Relaxed structures from a DFT study of these cases:
- Mo(CO)6 adsorbed on a full inhibitor layer of CF3COOH (bound by CF3COOH + OH* → C2O2F3* + H2O; 3.4 per nm²) on amorphous SiO2 with 4.1 OH per nm²
- the reaction [C2F3O2]* + Mo(CO)6 → [C2F3O2]Mo(CO)5* + CO at a full inhibitor layer of CF3COOH (bound by CF3COOH + OH* → C2O2F3* + H2O; 3.4 per nm²) on amorphous SiO2 with 4.1 OH per nm²
- the reaction Mo(CO)6 → Mo(CO)5* + CO at a full inhibitor layer of CF3COOH (bound by CF3COOH + OH* → C2O2F3* + H2O; 3.4 per nm²) on amorphous SiO2 with 4.1 OH per nm²
- Mo(CO)6 adsorbed on a full inhibitor layer of CF3COOH (bound by CF3COOH + OH* → C2O2F3* + H2O; 3.4 per nm²), less one molecule per cell, on amorphous SiO2 with 4.1 OH per nm²
- the reaction Mo(CO)6 → Mo(CO)5* + CO at a full inhibitor layer of CF3COOH (bound by CF3COOH + OH* → C2O2F3* + H2O; 3.4 per nm²), less one molecule per cell, on amorphous SiO2 with 4.1 OH per nm²
- the reaction [C2F3O2]* + Mo(CO)6 → [C2F3O2]Mo(CO)5* + CO at a full inhibitor layer of CF3COOH (bound by CF3COOH + OH* → C2O2F3* + H2O; 3.4 per nm²), less one molecule per cell, on amorphous SiO2 with 4.1 OH per nm²

They can include metastable forms and reference structures, such as a clean host or a free molecule. Learned potentials proposed many of the starting structures, and made any amorphous part.

A slab (C16F15H7MoO71Si29), relaxed in r2SCAN+rVV10 with the first 34 atoms held:
139
Lattice="12.0481 0 0 -0.1842 12.0409 0 0 0 30" pbc="T T F"
H 6.495 8.504 6
H 1.397 2.37 6.221
H 5.891 4.253 6.189
H 11.44 11.547 6.236
O 0.269 11.591 6.618
O 0.771 2.226 6.933
O 8.161 3.645 7.092
H 10.633 4.226 7.212
Si 6.606 3.958 7.436
Si 6.571 8.685 7.449
Si 0.771 0.764 7.654
O 7.192 10.182 7.744
H 2.94 4.14 7.884
Si 9.444 3.98 8.027
O 5.941 2.668 8.148
O 7.549 7.546 8.092
O 5.076 8.57 8.086
O 2.237 0.405 8.21
O 6.488 5.182 8.481
O 9.145 0.083 8.704
O 11.695 0.874 8.784
O 9.067 5.368 8.81
O 3.884 10.753 8.875
O 9.703 2.679 8.951
Si 7.654 6.183 8.968
Si 7.948 10.878 9.001
Si 3.326 0.06 9.346
Si 10.2 1.178 9.301
Si 4.285 9.267 9.312
O 8.806 9.659 9.647
O 2.968 8.441 9.835
O 6.863 11.426 10.101
O 5.329 9.28 10.562
O 2.308 11.819 10.685
Si 3.008 4.301 9.327
O 3.002 5.896 9.457
O 4.469 1.165 9.658
Si 5.35 2.52 9.654
O 4.379 3.754 9.986
O 1.803 3.583 10.139
O 7.324 6.448 10.52
Si 2.839 7.021 10.575
O 6.537 2.628 10.764
O 10.336 1.118 10.909
Si 9.19 9.485 11.222
O 1.398 6.768 11.286
O 10.664 10.035 11.506
O 11.746 3.295 11.553
O 4.126 7.028 11.577
Si 1.321 3.316 11.666
O 9.017 7.97 11.74
Si 7.103 11.497 11.709
O 9.033 3.195 11.754
Si 10.457 2.399 11.906
Si 4.972 8.386 11.918
Si 7.595 2.464 11.968
Si 7.684 7.074 11.956
Si 2.005 0.29 12.136
O 7.924 0.885 12.084
O 8.161 10.364 12.095
O 1.973 1.924 12.213
O 0.308 11.838 12.313
O 6.411 7.928 12.503
O 1.748 4.573 12.624
O 5.854 11.317 12.729
Si 1.208 6.107 12.768
Si 11.401 10.654 12.803
O 4.008 9.236 12.893
O 8.031 5.908 13.015
O 2.758 11.586 13.225
O 10.72 1.891 13.415
O 7.034 2.861 13.447
O 11.747 6.034 13.405
O 0.192 9.412 13.394
O 1.915 7.254 13.684
O 10.334 11.336 13.847
Si 3.347 10.266 13.962
Si 10.222 0.77 14.44
Si 1.119 8.506 14.367
Si 5.862 11.398 14.363
Si 8.569 5.595 14.493
O 9.175 4.107 14.602
F 4.566 5.578 14.565
Si 7.314 1.965 14.773
O 6.136 0.875 14.854
O 8.703 1.134 14.854
Si 11.307 6.477 14.914
O 2.266 9.502 14.9
O 7.205 10.561 14.864
O 4.535 10.735 14.94
O 9.712 6.635 14.965
F 9.337 9.185 15.195
O 1.022 0.221 15.331
O 0.052 7.808 15.383
O 6.62 7.83 15.364
H 9.469 3.836 15.496
O 7.245 5.668 15.504
C 6.371 6.676 15.54
O 1.788 5.08 15.6
C 4.931 6.152 15.725
O 10.996 0.883 15.907
O 11.636 5.29 16.045
F 4.1 7.156 15.984
C 0.164 0.412 16.147
C 7.453 10.307 16.148
O 7.066 2.83 16.163
C 0.832 4.879 16.291
C 8.82 9.619 16.338
F 4.84 5.246 16.696
F 9.669 10.536 16.852
O 9.041 3.323 17.137
O 6.776 10.618 17.082
C 7.845 3.186 17.164
F 8.74 8.612 17.199
F 0.048 3.029 17.522
C 0.396 0.053 17.636
C 0.889 4.076 17.605
O 4.052 11.921 17.577
F 0.411 10.765 17.707
F 2.114 3.624 17.825
O 1.749 7.734 17.777
F 1.494 0.659 18.088
C 3.945 11.002 18.241
O 6.092 7.704 18.334
F 11.422 0.37 18.418
F 5.813 3.015 18.421
C 2.451 8.382 18.407
C 7.052 3.492 18.459
F 0.51 4.835 18.633
F 7 4.821 18.619
C 5.269 8.366 18.771
F 7.689 2.963 19.5
Mo 3.735 9.449 19.592
C 2.142 10.461 20.406
C 5.07 10.44 20.804
O 1.244 11.01 20.847
C 3.536 8.016 21.04
O 5.822 10.978 21.472
O 3.427 7.228 21.859

A slab (C16F15H7MoO71Si29), relaxed in r2SCAN+rVV10 with the first 34 atoms held:
139
Lattice="12.0481 0 0 -0.1842 12.0409 0 0 0 30" pbc="T T F"
H 6.495 8.504 6
H 1.397 2.37 6.221
H 5.891 4.253 6.189
H 11.44 11.547 6.236
O 0.269 11.591 6.618
O 0.771 2.226 6.933
O 8.161 3.645 7.092
H 10.633 4.226 7.212
Si 6.606 3.958 7.436
Si 6.571 8.685 7.449
Si 0.771 0.764 7.654
O 7.192 10.182 7.744
H 2.94 4.14 7.884
Si 9.444 3.98 8.027
O 5.941 2.668 8.148
O 7.549 7.546 8.092
O 5.076 8.57 8.086
O 2.237 0.405 8.21
O 6.488 5.182 8.481
O 9.145 0.083 8.704
O 11.695 0.874 8.784
O 9.067 5.368 8.81
O 3.884 10.753 8.875
O 9.703 2.679 8.951
Si 7.654 6.183 8.968
Si 7.948 10.878 9.001
Si 3.326 0.06 9.346
Si 10.2 1.178 9.301
Si 4.285 9.267 9.312
O 8.806 9.659 9.647
O 2.968 8.441 9.835
O 6.863 11.426 10.101
O 5.329 9.28 10.562
O 2.308 11.819 10.685
Si 3.008 4.299 9.326
O 3.002 5.894 9.457
O 4.47 1.165 9.658
Si 5.351 2.519 9.655
O 4.379 3.753 9.986
O 1.803 3.577 10.135
O 7.322 6.449 10.521
Si 2.839 7.02 10.574
O 6.536 2.629 10.766
O 10.335 1.114 10.909
Si 9.19 9.488 11.222
O 1.397 6.768 11.28
O 11.742 3.294 11.55
O 10.664 10.031 11.513
O 4.127 7.029 11.575
Si 1.317 3.312 11.662
O 9.016 7.972 11.737
Si 7.101 11.499 11.707
O 9.033 3.194 11.753
Si 10.456 2.397 11.906
Si 4.974 8.386 11.92
Si 7.594 2.467 11.971
Si 7.685 7.075 11.955
Si 2.002 0.283 12.138
O 7.919 0.887 12.09
O 8.16 10.368 12.094
O 1.962 1.918 12.212
O 0.311 11.817 12.326
O 6.411 7.924 12.512
O 1.745 4.572 12.616
O 5.846 11.316 12.718
Si 1.209 6.107 12.763
Si 11.394 10.643 12.819
O 4.014 9.235 12.899
O 8.046 5.915 13.015
O 2.763 11.585 13.223
O 10.721 1.886 13.413
O 11.748 6.04 13.403
O 0.16 9.391 13.427
O 7.042 2.874 13.45
O 1.918 7.255 13.674
O 10.321 11.33 13.853
Si 3.35 10.267 13.965
Si 10.22 0.769 14.443
F 4.591 5.663 14.447
Si 1.123 8.497 14.376
Si 5.86 11.404 14.351
Si 8.574 5.607 14.497
O 9.176 4.116 14.606
O 6.143 0.882 14.835
Si 7.317 1.974 14.776
O 7.208 10.555 14.84
O 8.704 1.144 14.86
Si 11.318 6.464 14.92
O 2.266 9.5 14.895
O 4.535 10.746 14.942
O 9.723 6.641 14.976
O 1.005 0.173 15.329
F 9.343 9.192 15.348
O 0.092 7.771 15.417
H 9.483 3.847 15.496
O 1.784 5.04 15.537
O 7.241 5.683 15.49
O 6.605 7.849 15.511
C 6.358 6.683 15.573
C 4.914 6.139 15.664
O 10.997 0.882 15.907
O 11.642 5.25 16.027
F 4.068 7.11 15.981
C 0.155 0.386 16.148
C 7.425 10.382 16.14
O 7.055 2.834 16.17
C 0.839 4.824 16.24
C 8.768 9.689 16.437
F 4.803 5.151 16.548
F 9.597 10.619 16.953
O 6.723 10.773 17.027
O 9.029 3.342 17.144
O 4.244 0.864 17.194
C 7.83 3.236 17.158
F 8.623 8.725 17.34
F 0.026 3.012 17.519
C 0.927 4.007 17.545
C 0.386 0.036 17.638
F 2.137 3.49 17.691
F 0.393 10.752 17.722
F 1.493 0.644 18.075
C 4.471 0.397 18.21
F 11.42 0.373 18.421
F 5.78 3.193 18.401
C 7.025 3.658 18.413
F 6.984 4.998 18.457
F 0.656 4.793 18.59
O 5.025 8.756 18.671
C 4.928 9.779 19.169
O 8.004 0.198 19.475
F 7.639 3.22 19.508
C 6.72 12.011 19.686
Mo 4.735 11.63 20.048
C 2.749 11.253 20.413
O 1.649 11.04 20.63
C 4.729 1.453 20.884
O 4.625 2.499 21.331
C 5.209 10.837 21.881
O 5.479 10.396 22.899

A slab (C16F15H7MoO71Si29), relaxed in r2SCAN+rVV10 with the first 34 atoms held:
139
Lattice="12.0481 0 0 -0.1842 12.0409 0 0 0 30" pbc="T T F"
H 6.495 8.504 6
H 1.397 2.37 6.221
H 5.891 4.253 6.189
H 11.44 11.547 6.236
O 0.269 11.591 6.618
O 0.771 2.226 6.933
O 8.161 3.645 7.092
H 10.633 4.226 7.212
Si 6.606 3.958 7.436
Si 6.571 8.685 7.449
Si 0.771 0.764 7.654
O 7.192 10.182 7.744
H 2.94 4.14 7.884
Si 9.444 3.98 8.027
O 5.941 2.668 8.148
O 7.549 7.546 8.092
O 5.076 8.57 8.086
O 2.237 0.405 8.21
O 6.488 5.182 8.481
O 9.145 0.083 8.704
O 11.695 0.874 8.784
O 9.067 5.368 8.81
O 3.884 10.753 8.875
O 9.703 2.679 8.951
Si 7.654 6.183 8.968
Si 7.948 10.878 9.001
Si 3.326 0.06 9.346
Si 10.2 1.178 9.301
Si 4.285 9.267 9.312
O 8.806 9.659 9.647
O 2.968 8.441 9.835
O 6.863 11.426 10.101
O 5.329 9.28 10.562
O 2.308 11.819 10.685
Si 3.007 4.301 9.326
O 2.998 5.896 9.457
O 4.469 1.166 9.658
Si 5.35 2.52 9.655
O 4.379 3.755 9.985
O 1.802 3.583 10.139
O 7.324 6.448 10.521
Si 2.837 7.021 10.575
O 6.535 2.631 10.767
O 10.333 1.117 10.909
Si 9.191 9.485 11.221
O 1.397 6.769 11.286
O 10.666 10.034 11.502
O 11.744 3.294 11.552
O 4.126 7.026 11.575
Si 1.319 3.315 11.665
O 9.017 7.97 11.741
Si 7.103 11.496 11.709
O 9.031 3.194 11.757
Si 10.456 2.399 11.906
Si 4.971 8.385 11.917
Si 7.593 2.466 11.972
Si 7.684 7.073 11.956
Si 2.005 0.29 12.136
O 7.919 0.886 12.086
O 8.164 10.367 12.095
O 1.973 1.924 12.213
O 0.309 11.838 12.312
O 6.411 7.927 12.502
O 1.744 4.573 12.624
O 5.855 11.308 12.728
Si 1.205 6.108 12.769
Si 11.403 10.652 12.8
O 4.004 9.233 12.89
O 8.031 5.906 13.016
O 2.76 11.586 13.224
O 10.72 1.89 13.414
O 11.743 6.037 13.404
O 0.194 9.41 13.389
O 7.036 2.863 13.453
O 1.913 7.253 13.685
O 10.337 11.333 13.844
Si 3.346 10.264 13.96
Si 10.224 0.766 14.437
Si 1.118 8.506 14.366
Si 5.863 11.394 14.362
F 4.562 5.621 14.528
Si 8.562 5.597 14.498
O 9.171 4.112 14.618
O 6.132 0.874 14.846
O 8.703 1.126 14.85
Si 7.316 1.958 14.774
Si 11.301 6.481 14.913
O 2.264 9.503 14.9
O 7.208 10.564 14.869
O 4.537 10.728 14.937
O 9.705 6.641 14.965
F 9.346 9.196 15.214
O 1.027 0.238 15.328
O 0.048 7.81 15.382
O 6.64 7.847 15.352
H 9.444 3.845 15.523
O 7.232 5.676 15.501
C 6.371 6.696 15.523
O 1.783 5.082 15.599
C 4.92 6.196 15.689
O 10.995 0.88 15.906
F 4.102 7.218 15.927
O 11.631 5.296 16.046
C 0.167 0.419 16.145
O 7.102 2.797 16.183
C 7.45 10.309 16.153
C 0.826 4.884 16.291
C 8.818 9.627 16.352
F 4.799 5.301 16.665
F 9.659 10.547 16.874
O 6.765 10.614 17.084
C 7.908 3.034 17.204
O 9.08 3.3 17.15
F 8.736 8.618 17.212
F 0.052 3.024 17.513
O 4.026 11.897 17.545
C 0.401 0.056 17.632
C 0.883 4.08 17.605
F 0.423 10.768 17.698
F 2.11 3.64 17.834
O 1.762 7.715 17.781
F 1.497 0.665 18.087
C 3.937 10.98 18.213
O 6.092 7.661 18.317
F 11.425 0.364 18.416
C 2.467 8.363 18.407
C 7.149 2.915 18.546
F 6.066 3.693 18.544
F 0.487 4.833 18.632
F 6.764 1.642 18.707
C 5.28 8.339 18.754
F 7.932 3.261 19.556
Mo 3.759 9.435 19.577
C 2.17 10.448 20.4
C 5.109 10.461 20.745
O 1.269 10.996 20.838
C 3.582 8.023 21.049
O 5.868 11.028 21.381
O 3.485 7.242 21.876

A slab (C10F15H7O65Si29), relaxed in r2SCAN+rVV10 with the first 34 atoms held:
126
Lattice="12.0481 0 0 -0.1842 12.0409 0 0 0 27.5" pbc="T T F"
H 6.495 8.504 6
H 1.397 2.37 6.221
H 5.891 4.253 6.189
H 11.44 11.547 6.235
O 0.269 11.591 6.618
O 0.771 2.226 6.933
O 8.161 3.645 7.092
H 10.633 4.226 7.212
Si 6.606 3.958 7.436
Si 6.571 8.685 7.449
Si 0.771 0.764 7.654
O 7.192 10.182 7.743
H 2.94 4.14 7.884
Si 9.444 3.98 8.027
O 5.941 2.668 8.148
O 7.549 7.546 8.092
O 5.076 8.57 8.086
O 2.237 0.405 8.21
O 6.488 5.182 8.481
O 9.145 0.083 8.704
O 11.695 0.874 8.784
O 9.067 5.368 8.81
O 3.884 10.753 8.875
O 9.703 2.679 8.951
Si 7.654 6.183 8.968
Si 7.948 10.878 9
Si 3.326 0.06 9.347
Si 10.2 1.178 9.301
Si 4.285 9.267 9.312
O 8.806 9.659 9.647
O 2.968 8.441 9.835
O 6.863 11.426 10.101
O 5.329 9.28 10.562
O 2.308 11.819 10.685
Si 3.007 4.3 9.327
O 3.003 5.895 9.459
O 4.47 1.165 9.656
Si 5.351 2.52 9.655
O 4.379 3.753 9.986
O 1.801 3.58 10.137
O 7.32 6.449 10.52
Si 2.841 7.021 10.576
O 6.536 2.631 10.767
O 10.336 1.111 10.908
Si 9.196 9.482 11.218
O 1.4 6.771 11.284
O 10.676 10.017 11.495
O 11.742 3.292 11.555
O 4.128 7.032 11.577
O 9.036 3.191 11.748
Si 1.318 3.313 11.664
O 9.018 7.968 11.733
Si 7.106 11.493 11.711
Si 10.457 2.392 11.908
Si 4.975 8.389 11.922
Si 7.597 2.466 11.968
Si 7.684 7.076 11.953
Si 2.002 0.285 12.137
O 7.918 0.886 12.086
O 8.175 10.368 12.093
O 1.963 1.919 12.21
O 0.312 11.812 12.313
O 6.415 7.93 12.509
O 1.745 4.574 12.617
O 5.872 11.295 12.744
Si 1.212 6.109 12.767
Si 11.4 10.633 12.801
O 4.019 9.236 12.905
O 8.04 5.915 13.014
O 2.769 11.586 13.214
O 10.717 1.874 13.413
O 11.749 6.05 13.402
O 0.169 9.386 13.414
O 7.052 2.872 13.45
O 1.926 7.255 13.679
O 10.324 11.313 13.836
Si 3.354 10.273 13.964
Si 10.22 0.748 14.435
Si 1.127 8.499 14.372
Si 5.869 11.399 14.378
F 4.592 5.643 14.459
Si 8.582 5.613 14.492
O 9.204 4.131 14.588
O 6.137 0.889 14.837
Si 7.324 1.967 14.772
O 8.706 1.127 14.856
Si 11.313 6.477 14.916
O 2.262 9.513 14.892
O 7.199 10.562 14.922
O 4.528 10.757 14.95
O 9.719 6.668 14.962
O 1.057 0.45 15.192
O 0.094 7.78 15.414
H 9.491 3.847 15.48
O 1.766 5.035 15.532
O 7.256 5.67 15.495
O 6.603 7.832 15.509
F 9.345 9.246 15.503
C 6.366 6.664 15.575
C 4.927 6.109 15.676
O 11.003 0.821 15.901
O 11.627 5.263 16.026
F 4.079 7.073 16.013
C 0.226 0.471 16.056
O 7.084 2.836 16.16
C 0.822 4.828 16.237
C 7.395 10.433 16.238
F 4.83 5.112 16.553
C 8.72 9.719 16.577
C 7.868 3.218 17.148
O 9.066 3.344 17.116
O 6.692 10.868 17.1
F 9.534 10.617 17.163
F 0.089 2.933 17.433
F 8.518 8.726 17.439
C 0.561 0.001 17.49
C 0.902 4 17.535
F 0.473 10.7 17.454
F 2.138 3.577 17.743
F 1.734 0.496 17.872
F 11.683 0.331 18.382
F 5.853 3.076 18.435
C 7.079 3.585 18.428
F 6.991 4.924 18.497
F 0.505 4.729 18.579
F 7.738 3.151 19.498

A slab (C10F15H7O65Si29), relaxed in r2SCAN+rVV10 with the first 34 atoms held:
126
Lattice="12.0481 0 0 -0.1842 12.0409 0 0 0 27.5" pbc="T T F"
H 6.495 8.504 6
H 1.397 2.37 6.221
H 5.891 4.253 6.189
H 11.44 11.547 6.235
O 0.269 11.591 6.618
O 0.771 2.226 6.933
O 8.161 3.645 7.092
H 10.633 4.226 7.212
Si 6.606 3.958 7.436
Si 6.571 8.685 7.449
Si 0.771 0.764 7.654
O 7.192 10.182 7.743
H 2.94 4.14 7.884
Si 9.444 3.98 8.027
O 5.941 2.668 8.148
O 7.549 7.546 8.092
O 5.076 8.57 8.086
O 2.237 0.405 8.21
O 6.488 5.182 8.481
O 9.145 0.083 8.704
O 11.695 0.874 8.784
O 9.067 5.368 8.81
O 3.884 10.753 8.875
O 9.703 2.679 8.951
Si 7.654 6.183 8.968
Si 7.948 10.878 9
Si 3.326 0.06 9.347
Si 10.2 1.178 9.301
Si 4.285 9.267 9.312
O 8.806 9.659 9.647
O 2.968 8.441 9.835
O 6.863 11.426 10.101
O 5.329 9.28 10.562
O 2.308 11.819 10.685
Si 3.007 4.306 9.331
O 3.004 5.901 9.472
O 4.468 1.166 9.661
Si 5.353 2.521 9.66
O 4.38 3.755 9.983
O 1.804 3.598 10.154
O 7.322 6.46 10.519
Si 2.842 7.027 10.59
O 6.524 2.63 10.79
O 10.351 1.114 10.901
Si 9.206 9.486 11.212
O 1.41 6.77 11.317
O 10.691 10.029 11.458
O 11.747 3.309 11.566
O 4.13 7.043 11.59
O 9.038 3.2 11.717
Si 1.321 3.331 11.682
O 9.029 7.974 11.735
Si 7.118 11.497 11.71
Si 10.457 2.403 11.889
Si 4.983 8.397 11.927
Si 7.61 2.465 11.973
Si 7.693 7.082 11.954
Si 2.014 0.3 12.133
O 7.942 0.886 12.071
O 8.185 10.37 12.09
O 1.969 1.93 12.214
O 0.327 11.834 12.368
O 6.423 7.937 12.514
O 1.761 4.575 12.651
Si 1.233 6.112 12.806
Si 11.417 10.615 12.775
O 5.887 11.316 12.752
O 4.028 9.266 12.897
O 8.053 5.915 13.005
O 2.773 11.629 13.24
O 0.224 9.369 13.333
O 10.694 1.843 13.372
O 7.121 2.848 13.481
O 11.786 6.046 13.47
O 1.959 7.256 13.712
O 10.327 11.262 13.81
Si 3.37 10.299 13.963
Si 10.266 0.707 14.405
Si 1.151 8.519 14.358
Si 5.894 11.406 14.388
O 9.289 4.143 14.525
Si 8.626 5.61 14.472
F 4.6 5.61 14.638
Si 7.404 1.936 14.799
O 6.19 0.887 14.873
O 8.764 1.051 14.88
O 9.727 6.694 14.95
O 2.266 9.551 14.883
O 7.21 10.54 14.915
Si 11.326 6.529 14.964
O 4.541 10.78 14.951
H 9.772 3.874 15.324
O 0.086 7.866 15.401
O 7.302 5.613 15.479
F 9.37 9.241 15.496
O 0.262 2.76 15.58
C 6.45 6.631 15.629
O 6.722 7.793 15.563
O 11.271 0.76 15.721
C 5.005 6.118 15.817
O 1.8 5.327 15.892
C 0.167 1.648 16.008
O 7.245 2.81 16.194
O 11.614 5.428 16.177
F 4.2 7.118 16.151
C 7.421 10.426 16.231
F 1.613 12.026 16.315
C 0.824 5.17 16.563
C 8.784 9.784 16.556
F 4.932 5.162 16.74
C 1.203 1.009 16.959
O 9.33 3.077 17.029
F 9.591 10.764 17.014
C 8.132 3.1 17.132
O 6.705 10.834 17.096
F 2.135 1.884 17.302
F 8.666 8.866 17.51
C 0.869 4.752 18.048
F 0.619 0.53 18.057
F 0.058 3.719 18.303
C 7.462 3.564 18.448
F 2.104 4.435 18.406
F 7.43 4.909 18.45
F 6.221 3.11 18.576
F 0.462 5.793 18.791
F 8.187 3.157 19.483

A slab (C16F15H7MoO71Si29), relaxed in r2SCAN+rVV10 with the first 34 atoms held:
139
Lattice="12.0481 0 0 -0.1842 12.0409 0 0 0 30" pbc="T T F"
H 6.495 8.504 6
H 1.397 2.37 6.221
H 5.891 4.253 6.189
H 11.44 11.547 6.235
O 0.269 11.591 6.618
O 0.771 2.226 6.933
O 8.161 3.645 7.092
H 10.633 4.226 7.212
Si 6.606 3.958 7.436
Si 6.571 8.685 7.449
Si 0.771 0.764 7.654
O 7.192 10.182 7.744
H 2.94 4.14 7.884
Si 9.444 3.98 8.027
O 5.941 2.668 8.148
O 7.549 7.546 8.092
O 5.076 8.57 8.086
O 2.237 0.405 8.21
O 6.488 5.182 8.481
O 9.145 0.083 8.704
O 11.695 0.874 8.784
O 9.067 5.368 8.81
O 3.884 10.753 8.875
O 9.703 2.679 8.951
Si 7.654 6.183 8.968
Si 7.948 10.878 9.001
Si 3.326 0.06 9.346
Si 10.2 1.178 9.301
Si 4.285 9.267 9.312
O 8.806 9.659 9.647
O 2.968 8.441 9.835
O 6.863 11.426 10.101
O 5.329 9.28 10.562
O 2.308 11.819 10.685
Si 3.007 4.302 9.328
O 3.013 5.896 9.475
O 4.471 1.163 9.661
Si 5.35 2.52 9.653
O 4.376 3.749 9.986
O 1.798 3.578 10.126
O 7.336 6.446 10.52
Si 2.831 7.025 10.587
O 6.544 2.635 10.752
O 10.336 1.113 10.909
Si 9.193 9.499 11.223
O 1.387 6.763 11.286
O 10.659 10.068 11.512
O 11.749 3.284 11.552
O 4.112 7.053 11.599
Si 1.323 3.316 11.657
O 9.041 7.979 11.73
Si 7.098 11.504 11.711
O 9.041 3.192 11.752
Si 10.461 2.391 11.915
Si 7.717 7.072 11.948
Si 5.001 8.384 11.92
Si 7.597 2.475 11.96
Si 2.002 0.3 12.128
O 7.916 0.893 12.079
O 8.148 10.363 12.097
O 1.988 1.928 12.2
O 0.307 11.865 12.358
O 6.439 7.918 12.489
O 1.756 4.571 12.605
O 5.851 11.339 12.747
Si 1.202 6.093 12.774
Si 11.391 10.671 12.821
O 4.111 9.275 12.93
O 8.087 5.911 13
O 2.742 11.591 13.232
O 10.724 1.885 13.422
O 7.023 2.894 13.426
O 11.754 6.022 13.439
O 0.21 9.433 13.384
O 1.919 7.254 13.66
Si 3.367 10.278 13.949
O 10.327 11.346 13.862
Si 1.126 8.504 14.341
F 4.55 5.594 14.406
Si 5.872 11.442 14.376
Si 10.211 0.778 14.462
Si 8.593 5.584 14.486
O 9.178 4.083 14.582
O 6.143 0.921 14.847
O 8.68 1.163 14.822
Si 7.317 2.022 14.766
O 2.321 9.455 14.852
O 7.171 10.578 14.895
Si 11.337 6.468 14.961
O 9.736 6.592 15.009
O 4.489 10.859 14.986
F 9.283 9.134 15.054
O 6.575 7.794 15.284
O 3.384 2.554 15.359
O 7.233 5.646 15.448
O 0.076 7.827 15.38
H 9.535 3.838 15.458
O 1.814 5.091 15.516
C 6.34 6.635 15.458
C 4.895 6.107 15.602
O 10.957 0.815 15.909
F 4.069 7.104 15.896
C 3.485 1.619 16.013
O 7.04 2.892 16.149
C 7.381 10.087 16.126
O 11.725 5.379 16.15
C 8.795 9.49 16.243
C 0.969 5.094 16.364
O 0.57 10.944 16.429
F 4.79 5.158 16.523
O 0.064 2.621 16.558
C 1.635 11.331 16.629
C 11.419 1.681 16.802
F 9.608 10.427 16.76
C 7.824 3.289 17.133
O 9.029 3.327 17.119
F 8.798 8.441 17.055
O 6.633 10.134 17.05
Mo 3.5 11.942 17.104
C 5.528 0.459 17.808
C 1.333 4.911 17.852
F 2.201 3.918 18.009
C 3.731 10.143 18.077
C 11 1.265 18.239
F 1.936 6.058 18.233
O 6.529 0.774 18.268
F 9.721 0.871 18.264
F 5.77 3.475 18.373
C 7.053 3.814 18.372
F 7.139 5.155 18.367
F 11.755 0.235 18.645
F 0.282 4.718 18.633
C 11.807 8.296 18.561
O 3.842 9.136 18.6
C 2.913 0.755 18.673
O 0.556 9.046 18.826
F 11.161 2.271 19.079
F 7.632 3.358 19.475
O 2.456 1.265 19.599

A slab (C15F15H7MoO70Si29), relaxed in r2SCAN+rVV10 with the first 34 atoms held:
137
Lattice="12.0481 0 0 -0.1842 12.0409 0 0 0 30" pbc="T T F"
H 6.495 8.504 6
H 1.397 2.37 6.221
H 5.891 4.253 6.189
H 11.44 11.547 6.235
O 0.269 11.591 6.618
O 0.771 2.226 6.933
O 8.161 3.645 7.092
H 10.633 4.226 7.212
Si 6.606 3.958 7.436
Si 6.571 8.685 7.449
Si 0.771 0.764 7.654
O 7.192 10.182 7.744
H 2.94 4.14 7.884
Si 9.444 3.98 8.027
O 5.941 2.668 8.148
O 7.549 7.546 8.092
O 5.076 8.57 8.086
O 2.237 0.405 8.21
O 6.488 5.182 8.481
O 9.145 0.083 8.704
O 11.695 0.874 8.784
O 9.067 5.368 8.81
O 3.884 10.753 8.875
O 9.703 2.679 8.951
Si 7.654 6.183 8.968
Si 7.948 10.878 9.001
Si 3.326 0.06 9.346
Si 10.2 1.178 9.301
Si 4.285 9.267 9.312
O 8.806 9.659 9.647
O 2.968 8.441 9.835
O 6.863 11.426 10.101
O 5.329 9.28 10.562
O 2.308 11.819 10.685
Si 3.009 4.302 9.327
O 3.016 5.896 9.475
O 4.471 1.162 9.661
Si 5.351 2.519 9.654
O 4.377 3.749 9.987
O 1.798 3.58 10.125
O 7.333 6.447 10.519
Si 2.832 7.025 10.587
O 6.542 2.629 10.757
O 10.337 1.112 10.909
Si 9.192 9.497 11.222
O 1.388 6.764 11.286
O 11.748 3.287 11.549
O 10.659 10.067 11.507
O 4.113 7.054 11.6
O 9.04 3.191 11.75
Si 1.322 3.318 11.656
O 9.041 7.977 11.73
Si 7.098 11.502 11.712
Si 10.462 2.391 11.913
Si 7.715 7.072 11.948
Si 5 8.386 11.921
Si 7.599 2.47 11.963
Si 2.002 0.302 12.127
O 7.92 0.888 12.083
O 8.146 10.359 12.097
O 1.985 1.929 12.198
O 0.309 11.862 12.357
O 6.438 7.919 12.491
O 1.757 4.572 12.604
O 5.85 11.338 12.747
Si 1.204 6.095 12.774
Si 11.39 10.669 12.816
O 4.107 9.275 12.932
O 8.084 5.908 12.996
O 2.744 11.596 13.232
O 10.726 1.884 13.419
O 7.033 2.885 13.434
O 11.753 6.023 13.434
O 0.204 9.43 13.382
O 1.917 7.257 13.662
Si 3.364 10.281 13.949
O 10.327 11.344 13.856
Si 1.121 8.505 14.343
F 4.551 5.603 14.395
Si 5.873 11.436 14.377
Si 10.227 0.776 14.464
Si 8.593 5.578 14.48
O 9.185 4.081 14.575
O 8.702 1.165 14.847
Si 7.332 2.015 14.774
O 6.158 0.913 14.853
O 2.309 9.466 14.851
O 7.17 10.567 14.89
Si 11.334 6.467 14.954
O 9.734 6.589 15.005
F 9.286 9.128 15.032
O 4.487 10.857 14.987
O 3.324 2.506 15.349
O 6.585 7.786 15.294
O 7.234 5.635 15.443
O 0.069 7.826 15.379
H 9.532 3.838 15.456
O 1.814 5.093 15.512
C 6.344 6.627 15.459
C 4.897 6.103 15.596
O 11.024 0.807 15.885
F 4.075 7.1 15.899
C 3.446 1.581 16.012
O 11.723 5.378 16.145
C 7.393 10.079 16.12
O 7.048 2.888 16.153
C 8.815 9.5 16.223
C 0.97 5.1 16.361
F 4.787 5.145 16.507
O 0.092 2.627 16.562
O 0.58 10.826 16.619
F 9.622 10.458 16.707
C 1.641 11.254 16.741
C 11.441 1.688 16.791
O 6.651 10.122 17.049
C 7.827 3.304 17.132
O 9.031 3.361 17.115
F 8.848 8.467 17.054
Mo 3.512 11.923 17.126
C 5.54 0.465 17.797
C 1.332 4.937 17.851
F 2.227 3.97 18.017
C 3.791 10.147 18.124
O 6.546 0.781 18.247
F 9.699 0.869 18.195
C 10.969 1.292 18.217
F 1.896 6.103 18.227
F 5.772 3.477 18.371
C 7.052 3.823 18.37
F 7.13 5.165 18.366
F 0.283 4.716 18.628
F 11.73 0.294 18.679
C 2.946 0.755 18.695
O 3.926 9.152 18.665
F 11.069 2.32 19.041
F 7.634 3.37 19.473
O 2.5 1.279 19.618
